Relaxed point defects in BeTe (F-43m)

Each is one defect in a periodic cell, named by the atoms that it adds and removes. Nearby atoms may have rearranged, and its site needn't be the most stable one. Unless it was free, the lattice is the bulk crystal's, which may come from another functional.

Ag in place of one Be atom (AgBe63Te64, charge -1), relaxed in r2SCAN:
128
Lattice="-11.3166 0 11.3166 0 11.3166 11.3166 -11.3166 11.3166 0" pbc="T T T"
Te -4.242 4.244 4.242
Te -7.074 7.076 4.243
Te -9.905 9.907 4.238
Te -12.73 12.731 4.236
Be -5.658 5.657 5.659
Be -8.494 8.494 5.654
Be -11.317 11.317 5.65
Be -14.138 14.138 5.654
Te -7.075 4.244 7.075
Te -9.901 7.075 7.072
Te -4.243 7.076 7.074
Te -12.731 9.903 7.071
Te -7.072 9.903 7.072
Te -15.56 12.734 7.074
Te -9.901 12.733 7.072
Te -12.733 15.562 7.074
Be -8.494 5.654 8.495
Be -11.318 8.485 8.486
Be -5.653 8.494 8.495
Be -14.147 11.313 8.486
Be -8.485 11.316 8.486
Be -16.979 14.138 8.495
Be -11.314 14.146 8.486
Be -14.138 16.98 8.495
Te -9.903 4.238 9.903
Te -12.731 7.073 9.902
Te -7.072 7.075 9.901
Te -15.562 9.903 9.902
Te -9.902 9.903 9.902
Te -4.238 9.906 9.905
Te -18.397 12.731 9.903
Te -12.732 12.733 9.901
Te -7.072 12.733 9.901
Te -15.559 15.562 9.9
Te -9.901 15.563 9.901
Te -12.728 18.398 9.905
Ag -11.319 0.03 11.314
Be -11.316 5.648 11.317
Be -14.147 8.485 11.315
Be -8.485 8.485 11.318
Be -16.983 11.317 11.316
Be -11.316 11.316 11.317
Be -5.649 11.317 11.317
Be -14.147 14.146 11.319
Be -8.485 14.146 11.315
Be -19.779 14.169 11.346
Be -16.971 16.976 11.321
Be -11.316 16.981 11.317
Be -14.164 19.784 11.344
Te -12.73 4.238 12.73
Te -15.561 7.075 12.732
Te -9.902 7.073 12.731
Te -18.395 9.907 12.728
Te -12.731 9.903 12.731
Te -7.071 9.903 12.731
Te -15.561 12.733 12.732
Te -9.901 12.733 12.732
Te -4.236 12.731 12.73
Te -18.366 15.587 12.733
Te -12.732 15.563 12.732
Te -7.074 15.562 12.733
Te -15.58 18.373 12.733
Te -9.905 18.397 12.728
Te -21.087 12.862 12.863
Te -12.849 21.1 12.85
Be -14.138 5.654 14.139
Be -16.979 8.494 14.139
Be -11.314 8.485 14.148
Be -14.147 11.316 14.148
Be -8.485 11.313 14.148
Be -16.975 14.148 14.15
Be -11.318 14.146 14.148
Be -5.653 14.138 14.139
Be -19.8 16.975 14.149
Be -14.149 16.975 14.149
Be -8.494 16.98 14.139
Be -16.975 19.8 14.149
Be -19.782 11.341 14.167
Be -22.604 14.169 14.17
Be -11.342 19.785 14.164
Be -14.166 22.603 14.167
Te -12.732 7.075 15.561
Te -15.561 9.903 15.561
Te -9.902 9.903 15.562
Te -18.368 12.735 15.581
Te -12.732 12.733 15.561
Te -7.073 12.734 15.56
Te -21.217 15.587 15.584
Te -15.559 15.562 15.56
Te -9.9 15.562 15.559
Te -18.389 18.391 15.561
Te -12.733 18.373 15.58
Te -15.582 21.219 15.582
Be -14.138 8.494 16.98
Be -16.975 11.322 16.974
Be -11.316 11.317 16.983
Be -19.8 14.148 16.975
Be -14.149 14.148 16.976
Be -8.494 14.138 16.98
Be -22.628 16.976 16.978
Be -16.974 16.973 16.975
Be -11.321 16.976 16.972
Be -19.8 19.8 16.975
Be -14.149 19.8 16.975
Be -16.974 22.63 16.975
Te -12.728 9.906 18.395
Te -15.583 12.735 18.367
Te -9.903 12.731 18.397
Te -18.39 15.562 18.39
Te -12.733 15.587 18.365
Te -21.217 18.373 18.37
Te -15.561 18.391 18.389
Te -18.368 21.219 18.368
Be -14.168 11.342 19.782
Be -16.974 14.148 19.801
Be -11.344 14.169 19.78
Be -19.8 16.975 19.801
Be -14.149 16.975 19.801
Be -22.606 19.784 19.786
Be -16.975 19.8 19.801
Be -19.783 22.603 19.783
Te -12.864 12.864 21.085
Te -21.1 21.1 21.1
Te -15.584 15.587 21.217
Te -18.37 18.372 21.217
Be -14.17 14.169 22.605
Be -16.978 16.976 22.629
Be -19.785 19.784 22.607

Ag in place of one Be atom (AgBe63Te64, charge +1), relaxed in r2SCAN:
128
Lattice="-11.3166 0 11.3166 0 11.3166 11.3166 -11.3166 11.3166 0" pbc="T T T"
Be -5.658 5.665 0.01
Be -8.457 8.462 0.009
Be -2.825 0.028 2.827
Be -5.651 2.832 2.826
Be -8.483 5.655 2.834
Be -11.307 8.458 2.865
Te -4.242 4.243 4.241
Te -7.073 7.072 4.244
Te -9.899 9.904 4.244
Te -12.72 12.733 4.238
Be -5.658 0.032 5.658
Be -8.491 2.832 5.664
Be -2.826 2.832 5.652
Be -11.308 5.664 5.659
Be -5.658 5.662 5.658
Be -0.01 5.665 5.658
Be -14.139 8.499 5.663
Be -8.486 8.493 5.659
Be -11.311 11.319 5.657
Te -7.076 4.243 7.075
Te -9.899 7.075 7.075
Te -4.245 7.072 7.072
Te -12.729 9.906 7.075
Te -7.073 9.902 7.073
Te -15.559 12.734 7.075
Te -9.9 12.733 7.073
Te -12.733 15.557 7.07
Be -8.491 0.028 8.489
Be -5.665 2.832 8.491
Be -11.339 2.878 8.461
Be -14.147 5.675 8.486
Be -8.491 5.663 8.491
Be -2.834 5.655 8.483
Be -16.972 8.499 8.495
Be -11.314 8.491 8.488
Be -5.657 8.494 8.487
Be -0.009 8.458 8.452
Be -14.144 11.32 8.49
Be -8.486 11.319 8.486
Be -11.317 14.147 8.486
Be -8.487 16.976 8.488
Te -9.907 4.242 9.905
Te -12.731 7.079 9.902
Te -7.075 7.075 9.899
Te -15.559 9.906 9.904
Te -9.902 9.905 9.902
Te -4.242 9.904 9.899
Te -18.398 12.732 9.913
Te -12.73 12.733 9.903
Te -7.073 12.733 9.9
Te -15.563 15.556 9.901
Te -9.901 15.558 9.901
Te -12.734 18.377 9.899
Ag -11.318 0.02 11.315
Be -14.169 2.876 11.296
Be -8.465 2.876 11.337
Be -11.317 5.667 11.317
Be -5.659 5.665 11.306
Be -14.145 8.492 11.319
Be -8.488 8.492 11.314
Be -2.86 8.461 11.308
Be -16.977 11.319 11.322
Be -11.316 11.319 11.317
Be -5.656 11.319 11.312
Be -14.148 14.147 11.317
Be -8.485 14.147 11.317
Be -11.316 16.973 11.317
Te -12.727 4.243 12.727
Te -15.559 7.076 12.733
Te -9.903 7.078 12.73
Te -18.391 9.904 12.733
Te -12.731 9.905 12.731
Te -7.075 9.906 12.728
Te -15.561 12.733 12.733
Te -9.903 12.733 12.73
Te -4.236 12.732 12.719
Te -18.37 15.587 12.739
Te -12.733 15.558 12.732
Te -7.07 15.557 12.732
Te -15.584 18.368 12.737
Te -9.9 18.377 12.734
Te -12.84 21.05 12.846
Te -21.092 12.845 12.864
Be -14.143 5.663 14.143
Be -8.485 5.676 14.147
Be -16.976 8.494 14.146
Be -11.319 8.492 14.146
Be -5.662 8.499 14.139
Be -14.147 11.319 14.147
Be -8.489 11.32 14.144
Be -11.316 14.147 14.148
Be -16.972 14.153 14.148
Be -14.146 16.976 14.146
Be -11.294 2.879 14.173
Be -19.772 11.344 14.179
Te -12.734 7.075 15.558
Te -15.561 9.902 15.559
Te -9.905 9.906 15.558
Te -18.365 12.739 15.585
Te -12.733 12.733 15.559
Te -7.075 12.734 15.558
Te -21.21 15.589 15.583
Te -15.562 15.564 15.561
Te -9.901 15.557 15.562
Te -18.386 18.399 15.563
Te -12.737 18.368 15.584
Te -15.566 21.216 15.566
Be -14.147 8.493 16.975
Be -8.494 8.499 16.971
Be -16.975 11.323 16.975
Be -11.322 11.319 16.976
Be -19.801 14.153 16.979
Be -14.148 14.153 16.972
Be -16.974 16.985 16.975
Te -12.735 9.903 18.389
Te -15.585 12.739 18.365
Te -9.914 12.733 18.395
Te -18.388 15.564 18.389
Te -12.74 15.589 18.366
Te -21.213 18.367 18.365
Te -15.563 18.399 18.387
Te -18.384 21.217 18.383
Be -14.177 11.344 19.771
Be -16.977 14.153 19.803
Te -12.86 12.847 21.085
Te -21.111 21.05 21.104
Te -15.581 15.588 21.211
Te -18.368 18.369 21.213

Ag in place of one Be atom (AgBe63Te64, atomic moments summing to 0.7 μB), relaxed in r2SCAN:
128
Lattice="-11.3166 0 11.3166 0 11.3166 11.3166 -11.3166 11.3166 0" pbc="T T T"
Be -5.659 5.661 0.005
Be -8.462 8.462 0
Be -2.827 0.012 2.829
Be -5.651 2.826 2.824
Be -8.486 5.654 2.83
Be -11.315 8.461 2.857
Te -4.242 4.243 4.241
Te -7.074 7.075 4.242
Te -9.9 9.906 4.239
Te -12.724 12.732 4.237
Be -5.658 0.016 5.658
Be -8.491 2.825 5.664
Be -2.825 2.826 5.653
Be -11.311 5.661 5.657
Be -5.658 5.659 5.658
Be -0.004 5.661 5.659
Be -14.142 8.493 5.66
Be -8.49 8.492 5.657
Be -11.314 11.315 5.652
Te -7.075 4.243 7.074
Te -9.9 7.079 7.077
Te -4.244 7.075 7.073
Te -12.729 9.906 7.072
Te -7.077 9.905 7.077
Te -15.558 12.733 7.075
Te -9.903 12.732 7.068
Te -12.732 15.556 7.074
Be -8.488 0.012 8.487
Be -5.664 2.826 8.491
Be -8.493 5.656 8.493
Be -2.83 5.654 8.486
Be -16.973 8.493 8.491
Be -11.318 8.488 8.49
Be -5.655 8.493 8.49
Be -0.001 8.461 8.46
Be -14.145 11.314 8.488
Be -8.487 11.321 8.488
Be -11.313 14.142 8.487
Be -8.487 16.974 8.488
Te -9.906 4.241 9.906
Te -12.733 7.072 9.9
Te -7.077 7.079 9.899
Te -15.561 9.906 9.904
Te -9.901 9.905 9.901
Te -4.239 9.907 9.901
Te -18.397 12.732 9.909
Te -12.732 12.732 9.901
Te -7.068 12.732 9.902
Te -15.559 15.555 9.901
Te -9.903 15.561 9.903
Te -12.734 18.385 9.9
Ag -11.318 0.033 11.314
Be -11.316 5.659 11.316
Be -5.657 5.661 11.311
Be -14.143 8.488 11.315
Be -8.49 8.488 11.318
Be -2.853 8.464 11.315
Be -16.981 11.315 11.319
Be -11.316 11.316 11.317
Be -5.652 11.315 11.316
Be -14.146 14.143 11.32
Be -8.486 14.142 11.314
Be -19.783 14.178 11.339
Be -11.315 16.978 11.316
Te -12.727 4.242 12.726
Te -15.556 7.079 12.733
Te -9.9 7.072 12.733
Te -18.395 9.906 12.731
Te -12.732 9.905 12.732
Te -7.073 9.906 12.729
Te -15.564 12.732 12.73
Te -9.901 12.733 12.731
Te -4.235 12.732 12.723
Te -18.372 15.585 12.734
Te -12.729 15.563 12.729
Te -7.074 15.555 12.731
Te -15.576 18.375 12.733
Te -9.9 18.386 12.733
Te -12.834 21.071 12.838
Te -21.094 12.847 12.859
Be -14.14 5.656 14.14
Be -16.976 8.493 14.142
Be -11.315 8.488 14.143
Be -5.658 8.494 14.142
Be -14.145 11.321 14.145
Be -8.488 11.314 14.145
Be -11.319 14.142 14.146
Be -16.973 14.15 14.147
Be -14.146 16.973 14.146
Be -19.777 11.341 14.173
Be -22.611 14.18 14.168
Be -19.798 16.984 14.151
Te -12.733 7.079 15.556
Te -15.556 9.904 15.555
Te -9.904 9.906 15.56
Te -18.369 12.739 15.581
Te -12.731 12.733 15.564
Te -7.075 12.734 15.557
Te -21.215 15.585 15.578
Te -15.56 15.564 15.561
Te -9.901 15.555 15.558
Te -18.385 18.401 15.564
Te -12.734 18.374 15.577
Te -15.564 21.223 15.564
Be -14.143 8.493 16.977
Be -8.49 8.493 16.973
Be -16.975 11.32 16.975
Be -11.318 11.316 16.98
Be -19.802 14.151 16.977
Be -14.147 14.15 16.974
Be -16.975 16.978 16.975
Te -12.732 9.906 18.392
Te -15.581 12.739 18.368
Te -9.909 12.732 18.396
Te -18.389 15.565 18.39
Te -12.733 15.587 18.37
Te -21.216 18.374 18.371
Te -15.564 18.4 18.385
Te -18.385 21.223 18.385
Be -14.171 11.341 19.776
Be -16.975 14.151 19.803
Be -11.339 14.18 19.781
Be -14.151 16.983 19.799
Te -12.857 12.851 21.088
Te -21.115 21.07 21.111
Te -15.578 15.585 21.216
Te -18.372 18.375 21.215
Be -14.165 14.178 22.611
